Monoclinic Zr3Pt2Ni from first principles

This crystal was derived from Hf3Pt2Ni (P21/m; itself a constructed crystal) by replacing Hf by Zr.

How was it computed?
Structure relaxed by r2SCAN in our DFT code. Relaxed separately: the hybrid HSE06 (our DFT code), PBEsol (our DFT code) and the machine-learned potential SevenNet-l3i5.

Computing times, on virtual CPUs of a shared AMD EPYC server
Method | k-points | One run
r2SCAN (our DFT code) | 6×8×4 | 96 s on 2 CPUs
r2SCAN (VASP) | 6×8×4 | not given
PBEsol (our DFT code) | 6×8×4 | 67 s on 2 CPUs
r2SCAN-L (VASP) | 6×8×4 | not given
r2SCAN+rVV10 (our DFT code) | 6×8×4 | 62 s on 2 CPUs
HSE06 (our DFT code) | 6×8×4 | 1.9 min on 8 CPUs
SevenNet-l3i5 | n/a | under 1 s on 1 CPU
One run is the wall time to compute the 12-atom cell from scratch, at fixed geometry with those k-points, plus any analysis of its bands, orbitals and charges, which differs between methods.

The properties listed below are for a state with no moment on Ni. HSE06 tends to make a metal's bands too wide and its moments too large, so a GGA is often nearer to measurement. The density of states is a broadened average over interpolated bands, and can be 20% or more from the value at the Fermi level itself.

Where are the atoms?
data_Zr3Pt2Ni
_symmetry_space_group_name_H-M 'P21/m'
_symmetry_Int_Tables_number 11
_cell_length_a 5.399
_cell_length_b 4.251
_cell_length_c 9.649
_cell_angle_alpha 90
_cell_angle_beta 96.54
_cell_angle_gamma 90
loop_
_atom_site_label
_atom_site_fract_x
_atom_site_fract_y
_atom_site_fract_z
Ni1 0.2678 0.25 0.1341
Zr1 0.1033 0.75 0.2794
Zr2 0.7678 0.25 0.0449
Zr3 0.6185 0.25 0.3767
Pt1 0.413 0.25 0.8099
Pt2 0.1559 0.25 0.4653

What is known of its stability?
At 0 K, SevenNet-l3i5 finds no imaginary vibration in a supercell of 48 atoms.

What does the calculation predict?
Property | Method and value
Formation energy (eV/atom) | r2SCAN gives −0.948, HSE06 gives −0.983, PBEsol gives −0.880, SevenNet-l3i5 gives −0.872
Volume per atom (Å³) | r2SCAN gives 18.33, HSE06 gives 18.19, PBEsol gives 17.89, SevenNet-l3i5 gives 18.61
Bulk modulus (GPa) | SevenNet-l3i5 gives 146
Density of states within 0.4 eV of E_F (states/eV per atom) | r2SCAN gives 0.69, HSE06 gives 0.53, PBEsol gives 0.75

It has no band gap in r2SCAN. It has none in HSE06 either.